Relaxed point defects in Ag2ZnSnTeSe3 (Cm)

Each is one defect in a periodic cell, named by the atoms that it adds and removes. Nearby atoms may have rearranged, and its site needn't be the most stable one. Unless it was free, the lattice is the bulk crystal's, which may come from another functional.

One Ag vacancy (Ag11Se18Sn6Te6Zn6), relaxed in r2SCAN+rVV10:
47
Lattice="8.3454 -4.0923 -6.3757 -8.4137 4.0923 -6.3134 0.0342 12.2768 6.3446" pbc="T T T"
Zn 2.031 0.086 -9.739
Se 4.002 -0.023 -8.233
Se -0.155 4.124 -8.167
Te -0.003 -0.011 -7.997
Te -4.173 4.099 -8.01
Te -0.003 8.235 -8.001
Ag 4.142 1.816 -6.365
Ag -0.063 2.217 -6.354
Ag -0.122 10.512 -6.442
Ag 4.24 -1.815 -6.27
Ag -0.06 6.02 -6.345
Ag -4.385 6.226 -6.219
Se 6.434 -2.011 -4.884
Se -2.168 2.002 -4.776
Se 6.262 1.99 -4.81
Se 2.05 2.102 -4.775
Se -6.582 6.133 -4.836
Se -2.171 6.185 -4.766
Se -2.146 10.198 -4.758
Se 1.973 10.288 -4.795
Se 2.023 6.071 -4.724
Zn 6.294 -0.068 -3.39
Sn 1.953 0.001 -3.27
Sn 6.146 4.074 -3.291
Sn -6.392 8.148 -3.277
Zn -2.096 8.192 -3.306
Sn 1.996 8.206 -3.268
Sn -2.201 12.339 -3.3
Sn -2.17 4.09 -3.247
Zn 2.017 4.07 -3.232
Se -0.094 0.222 -1.765
Se 4.05 4.043 -1.796
Se -0.125 8.133 -1.803
Se -4.317 12.286 -1.817
Te -4.158 8.162 -1.629
Te 4.243 8.239 -1.648
Te -0.017 3.816 -1.543
Ag -0.003 6.135 -0.101
Ag 4.161 5.994 -0.04
Ag -0.064 10.048 -0.002
Ag -4.254 10.388 0.016
Ag -4.271 14.184 0.02
Se 2.082 10.196 1.541
Se 2.065 6.182 1.56
Se -2.136 10.288 1.608
Zn 2.127 8.192 3.002
Zn -1.988 12.295 3.076
